Relaxed surfaces of Nb2O5 (Pmmn)

Miller indices refer to the conventional cell with roughly a = 12.8 Å, b = 3.8 Å, c = 4.1 Å. A slab's termination, or an adsorbate's site, needn't be the most stable one. Unless it was free, the lattice is the bulk crystal's, which may come from another functional.

A (001) slab (8 Nb and 20 O atoms), relaxed in r2SCAN:
28
Lattice="3.8226 0 0 0 12.9217 0 0 0 22.8557" pbc="T T F"
O 0.956 7.617 7.206
O 0.956 11.766 7.206
Nb 0.956 7.772 8.889
Nb 0.956 11.61 8.889
O 0.956 9.691 9.115
O 2.867 7.174 9.271
O 2.867 12.208 9.271
O 0.956 0.97 9.358
O 2.867 3.23 9.379
O 0.956 5.491 9.358
Nb 2.867 1.343 9.818
Nb 2.867 5.118 9.818
O 0.956 7.787 11.308
O 0.956 11.596 11.308
O 2.867 1.326 11.547
O 2.867 5.135 11.547
Nb 0.956 7.804 13.038
Nb 0.956 11.579 13.038
O 2.867 7.431 13.498
O 0.956 9.691 13.477
O 2.867 11.952 13.498
O 0.956 0.713 13.585
O 0.956 5.748 13.585
O 2.867 3.23 13.741
Nb 2.867 1.312 13.967
Nb 2.867 5.149 13.967
O 2.867 1.156 15.65
O 2.867 5.305 15.65

A (001) slab with OH added as an adsorbate (1 H, 16 Nb and 41 O atoms, net moment 1 μB), relaxed in r2SCAN with the first 32 atoms held:
58
Lattice="7.6452 0 0 0 12.9217 0 0 0 22.8557" pbc="T T F"
O 0.956 7.617 5.956
O 4.778 7.617 5.956
O 0.956 11.766 5.956
O 4.778 11.766 5.956
Nb 0.956 7.772 7.639
Nb 4.778 7.772 7.639
Nb 0.956 11.61 7.639
Nb 4.778 11.61 7.639
O 0.956 9.691 7.865
O 4.778 9.691 7.865
O 2.867 7.174 8.021
O 6.69 7.174 8.021
O 2.867 12.208 8.021
O 6.69 12.208 8.021
O 0.956 0.97 8.108
O 4.778 0.97 8.108
O 2.867 3.23 8.129
O 6.69 3.23 8.129
O 0.956 5.491 8.108
O 4.778 5.491 8.108
Nb 2.867 1.343 8.568
Nb 6.69 1.343 8.568
Nb 2.867 5.118 8.568
Nb 6.69 5.118 8.568
O 0.956 7.787 10.058
O 4.778 7.787 10.058
O 0.956 11.596 10.058
O 4.778 11.596 10.058
O 2.867 1.326 10.297
O 6.69 1.326 10.297
O 2.867 5.135 10.297
O 6.69 5.135 10.297
Nb 0.951 7.803 11.789
Nb 4.774 7.803 11.79
Nb 0.951 11.579 11.789
Nb 4.774 11.579 11.79
O 6.683 7.384 12.247
O 2.862 7.453 12.25
O 0.912 9.691 12.242
O 4.808 9.691 12.239
O 6.683 11.999 12.247
O 0.958 0.689 12.311
O 4.76 0.688 12.344
O 0.958 5.772 12.31
O 4.759 5.774 12.345
O 2.862 11.93 12.25
O 2.958 3.23 12.405
O 5.887 3.232 12.496
Nb 2.862 1.33 12.687
Nb 6.685 1.331 12.708
Nb 2.862 5.13 12.687
Nb 6.684 5.131 12.708
O 0.233 3.23 13.083
H 0.269 3.231 14.057
O 6.673 1.1 14.38
O 2.811 1.236 14.378
O 2.81 5.225 14.378
O 6.674 5.361 14.381

A (001) slab with OH added as an adsorbate (1 H, 16 Nb and 41 O atoms, net moment 1 μB), relaxed in r2SCAN with the first 32 atoms held:
58
Lattice="7.6452 0 0 0 12.9217 0 0 0 22.8557" pbc="T T F"
O 0.956 7.617 5.956
O 4.778 7.617 5.956
O 0.956 11.766 5.956
O 4.778 11.766 5.956
Nb 0.956 7.772 7.639
Nb 4.778 7.772 7.639
Nb 0.956 11.61 7.639
Nb 4.778 11.61 7.639
O 0.956 9.691 7.865
O 4.778 9.691 7.865
O 2.867 7.174 8.021
O 6.69 7.174 8.021
O 2.867 12.208 8.021
O 6.69 12.208 8.021
O 0.956 0.97 8.108
O 4.778 0.97 8.108
O 2.867 3.23 8.129
O 6.69 3.23 8.129
O 0.956 5.491 8.108
O 4.778 5.491 8.108
Nb 2.867 1.343 8.568
Nb 6.69 1.343 8.568
Nb 2.867 5.118 8.568
Nb 6.69 5.118 8.568
O 0.956 7.787 10.058
O 4.778 7.787 10.058
O 0.956 11.596 10.058
O 4.778 11.596 10.058
O 2.867 1.326 10.297
O 6.69 1.326 10.297
O 2.867 5.135 10.297
O 6.69 5.135 10.297
Nb 0.956 7.803 11.786
Nb 4.78 7.809 11.787
Nb 0.953 11.578 11.808
Nb 4.777 11.583 11.785
O 0.961 0.789 12.163
O 2.87 7.423 12.249
O 6.688 7.425 12.248
O 0.961 9.674 12.194
O 4.778 9.695 12.227
O 2.876 11.977 12.21
O 6.677 11.984 12.191
O 0.956 5.738 12.346
O 4.779 5.754 12.337
O 4.776 0.733 12.373
O 2.892 3.238 12.502
O 6.668 3.234 12.504
Nb 2.848 1.325 12.653
Nb 6.715 1.316 12.662
Nb 2.87 5.165 12.723
Nb 6.688 5.159 12.722
O 0.888 11.776 14.223
O 2.664 1.064 14.334
O 6.885 1.069 14.341
O 2.877 5.312 14.407
O 6.681 5.31 14.406
H 1.285 12.611 14.573

A (001) slab with OH added as an adsorbate (1 H, 16 Nb and 41 O atoms, net moment 1 μB), relaxed in r2SCAN with the first 32 atoms held:
58
Lattice="7.6452 0 0 0 12.9217 0 0 0 22.8557" pbc="T T F"
O 0.956 7.617 5.956
O 4.778 7.617 5.956
O 0.956 11.766 5.956
O 4.778 11.766 5.956
Nb 0.956 7.772 7.639
Nb 4.778 7.772 7.639
Nb 0.956 11.61 7.639
Nb 4.778 11.61 7.639
O 0.956 9.691 7.865
O 4.778 9.691 7.865
O 2.867 7.174 8.021
O 6.69 7.174 8.021
O 2.867 12.208 8.021
O 6.69 12.208 8.021
O 0.956 0.97 8.108
O 4.778 0.97 8.108
O 2.867 3.23 8.129
O 6.69 3.23 8.129
O 0.956 5.491 8.108
O 4.778 5.491 8.108
Nb 2.867 1.343 8.568
Nb 6.69 1.343 8.568
Nb 2.867 5.118 8.568
Nb 6.69 5.118 8.568
O 0.956 7.787 10.058
O 4.778 7.787 10.058
O 0.956 11.596 10.058
O 4.778 11.596 10.058
O 2.867 1.326 10.297
O 6.69 1.326 10.297
O 2.867 5.135 10.297
O 6.69 5.135 10.297
Nb 0.945 7.82 11.786
Nb 4.789 7.82 11.786
Nb 0.953 11.578 11.783
Nb 4.781 11.577 11.783
O 2.867 11.889 12.137
O 2.867 7.445 12.248
O 6.689 7.448 12.247
O 0.929 9.698 12.236
O 4.805 9.697 12.236
O 6.69 11.994 12.242
O 0.945 5.771 12.323
O 4.789 5.769 12.321
O 2.864 3.305 12.373
O 0.99 0.673 12.502
O 4.746 0.67 12.503
O 6.69 3.213 12.47
Nb 2.866 5.192 12.633
Nb 6.689 5.128 12.686
Nb 6.691 1.296 12.762
Nb 2.868 0.994 13.217
O 2.886 2.524 14.39
O 2.87 5.158 14.355
O 6.688 5.281 14.373
O 6.691 1.241 14.45
H 2.883 3.475 14.646
O 2.864 12.893 14.567

A (001) slab (16 Nb and 40 O atoms), relaxed in r2SCAN with the first 32 atoms held:
56
Lattice="7.6452 0 0 0 12.9217 0 0 0 22.8557" pbc="T T F"
O 0.956 7.617 5.956
O 4.778 7.617 5.956
O 0.956 11.766 5.956
O 4.778 11.766 5.956
Nb 0.956 7.772 7.639
Nb 4.778 7.772 7.639
Nb 0.956 11.61 7.639
Nb 4.778 11.61 7.639
O 0.956 9.691 7.865
O 4.778 9.691 7.865
O 2.867 7.174 8.021
O 6.69 7.174 8.021
O 2.867 12.208 8.021
O 6.69 12.208 8.021
O 0.956 0.97 8.108
O 4.778 0.97 8.108
O 2.867 3.23 8.129
O 6.69 3.23 8.129
O 0.956 5.491 8.108
O 4.778 5.491 8.108
Nb 2.867 1.343 8.568
Nb 6.69 1.343 8.568
Nb 2.867 5.118 8.568
Nb 6.69 5.118 8.568
O 0.956 7.787 10.058
O 4.778 7.787 10.058
O 0.956 11.596 10.058
O 4.778 11.596 10.058
O 2.867 1.326 10.297
O 6.69 1.326 10.297
O 2.867 5.135 10.297
O 6.69 5.135 10.297
Nb 0.957 7.804 11.788
Nb 4.779 7.804 11.788
Nb 0.956 11.579 11.788
Nb 4.779 11.579 11.788
O 2.866 7.432 12.248
O 6.689 7.433 12.248
O 0.956 9.691 12.226
O 4.776 9.691 12.227
O 6.689 11.95 12.248
O 2.865 11.952 12.248
O 0.954 0.712 12.332
O 4.777 0.711 12.335
O 0.954 5.749 12.332
O 4.777 5.751 12.334
O 2.87 3.23 12.483
O 6.685 3.231 12.483
Nb 2.866 1.312 12.713
Nb 6.689 1.312 12.714
Nb 2.866 5.149 12.713
Nb 6.689 5.149 12.714
O 2.862 1.161 14.396
O 6.689 1.162 14.397
O 2.862 5.3 14.396
O 6.689 5.3 14.397

A (001) slab (16 Nb and 40 O atoms), relaxed in HSE06+D4 with the first 32 atoms held:
56
Lattice="7.6452 0 0 0 12.9217 0 0 0 22.8557" pbc="T T F"
O 0.956 7.617 5.956
O 4.778 7.617 5.956
O 0.956 11.766 5.956
O 4.778 11.766 5.956
Nb 0.956 7.772 7.639
Nb 4.778 7.772 7.639
Nb 0.956 11.61 7.639
Nb 4.778 11.61 7.639
O 0.956 9.691 7.865
O 4.778 9.691 7.865
O 2.867 7.174 8.021
O 6.69 7.174 8.021
O 2.867 12.208 8.021
O 6.69 12.208 8.021
O 0.956 0.97 8.108
O 4.778 0.97 8.108
O 2.867 3.23 8.129
O 6.69 3.23 8.129
O 0.956 5.491 8.108
O 4.778 5.491 8.108
Nb 2.867 1.343 8.568
Nb 6.69 1.343 8.568
Nb 2.867 5.118 8.568
Nb 6.69 5.118 8.568
O 0.956 7.787 10.058
O 4.778 7.787 10.058
O 0.956 11.596 10.058
O 4.778 11.596 10.058
O 2.867 1.326 10.297
O 6.69 1.326 10.297
O 2.867 5.135 10.297
O 6.69 5.135 10.297
Nb 0.956 7.805 11.772
Nb 4.778 7.805 11.772
Nb 0.956 11.578 11.772
Nb 4.778 11.578 11.772
O 2.867 7.431 12.214
O 6.69 7.431 12.214
O 0.956 9.691 12.193
O 4.778 9.691 12.193
O 2.867 11.952 12.214
O 6.69 11.952 12.214
O 0.956 0.704 12.314
O 4.778 0.704 12.314
O 0.956 5.757 12.314
O 4.778 5.757 12.314
O 2.867 3.23 12.463
O 6.69 3.23 12.463
Nb 2.867 1.314 12.682
Nb 6.69 1.314 12.682
Nb 2.867 5.147 12.682
Nb 6.69 5.147 12.682
O 2.867 1.158 14.351
O 6.69 1.158 14.351
O 2.867 5.302 14.351
O 6.69 5.302 14.351

A (001) slab with OH added as an adsorbate (1 H, 16 Nb and 41 O atoms, net moment 1 μB), relaxed in HSE06+D4 with the first 32 atoms held:
58
Lattice="7.6452 0 0 0 12.9217 0 0 0 22.8557" pbc="T T F"
O 0.956 7.617 5.956
O 4.778 7.617 5.956
O 0.956 11.766 5.956
O 4.778 11.766 5.956
Nb 0.956 7.772 7.639
Nb 4.778 7.772 7.639
Nb 0.956 11.61 7.639
Nb 4.778 11.61 7.639
O 0.956 9.691 7.865
O 4.778 9.691 7.865
O 2.867 7.174 8.021
O 6.69 7.174 8.021
O 2.867 12.208 8.021
O 6.69 12.208 8.021
O 0.956 0.97 8.108
O 4.778 0.97 8.108
O 2.867 3.23 8.129
O 6.69 3.23 8.129
O 0.956 5.491 8.108
O 4.778 5.491 8.108
Nb 2.867 1.343 8.568
Nb 6.69 1.343 8.568
Nb 2.867 5.118 8.568
Nb 6.69 5.118 8.568
O 0.956 7.787 10.058
O 4.778 7.787 10.058
O 0.956 11.596 10.058
O 4.778 11.596 10.058
O 2.867 1.326 10.297
O 6.69 1.326 10.297
O 2.867 5.135 10.297
O 6.69 5.135 10.297
Nb 0.952 7.803 11.773
Nb 4.774 7.804 11.775
Nb 0.952 11.579 11.773
Nb 4.774 11.579 11.775
O 6.683 7.382 12.214
O 2.862 7.454 12.216
O 0.916 9.691 12.207
O 4.806 9.691 12.205
O 2.862 11.93 12.216
O 6.683 12 12.214
O 0.958 0.681 12.293
O 4.759 0.68 12.32
O 0.959 5.78 12.293
O 4.759 5.781 12.321
O 2.955 3.23 12.391
O 5.894 3.231 12.452
Nb 2.864 1.332 12.657
Nb 6.684 1.326 12.675
Nb 2.864 5.128 12.657
Nb 6.684 5.136 12.675
O 0.205 3.23 13.032
H 0.248 3.23 14.002
O 6.668 1.105 14.334
O 2.816 1.227 14.333
O 2.815 5.234 14.333
O 6.668 5.356 14.334

A (001) slab with OH added as an adsorbate (1 H, 16 Nb and 41 O atoms, net moment 1 μB), relaxed in HSE06+D4 with the first 32 atoms held:
58
Lattice="7.6452 0 0 0 12.9217 0 0 0 22.8557" pbc="T T F"
O 0.956 7.617 5.956
O 4.778 7.617 5.956
O 0.956 11.766 5.956
O 4.778 11.766 5.956
Nb 0.956 7.772 7.639
Nb 4.778 7.772 7.639
Nb 0.956 11.61 7.639
Nb 4.778 11.61 7.639
O 0.956 9.691 7.865
O 4.778 9.691 7.865
O 2.867 7.174 8.021
O 6.69 7.174 8.021
O 2.867 12.208 8.021
O 6.69 12.208 8.021
O 0.956 0.97 8.108
O 4.778 0.97 8.108
O 2.867 3.23 8.129
O 6.69 3.23 8.129
O 0.956 5.491 8.108
O 4.778 5.491 8.108
Nb 2.867 1.343 8.568
Nb 6.69 1.343 8.568
Nb 2.867 5.118 8.568
Nb 6.69 5.118 8.568
O 0.956 7.787 10.058
O 4.778 7.787 10.058
O 0.956 11.596 10.058
O 4.778 11.596 10.058
O 2.867 1.326 10.297
O 6.69 1.326 10.297
O 2.867 5.135 10.297
O 6.69 5.135 10.297
Nb 0.956 7.806 11.77
Nb 4.78 7.811 11.772
Nb 0.954 11.58 11.79
Nb 4.78 11.583 11.769
O 0.959 0.773 12.172
O 2.87 7.424 12.216
O 6.688 7.426 12.214
O 0.96 9.677 12.157
O 4.779 9.696 12.193
O 2.877 11.976 12.173
O 6.68 11.984 12.172
O 4.773 0.727 12.342
O 0.957 5.75 12.326
O 4.778 5.763 12.319
O 2.885 3.235 12.489
O 6.673 3.239 12.473
Nb 2.85 1.325 12.627
Nb 6.707 1.323 12.64
Nb 2.869 5.164 12.693
Nb 6.688 5.159 12.69
O 0.982 11.72 14.237
O 2.686 1.044 14.293
O 6.835 1.1 14.305
O 2.875 5.318 14.36
O 6.683 5.309 14.358
H 1.398 12.556 14.56
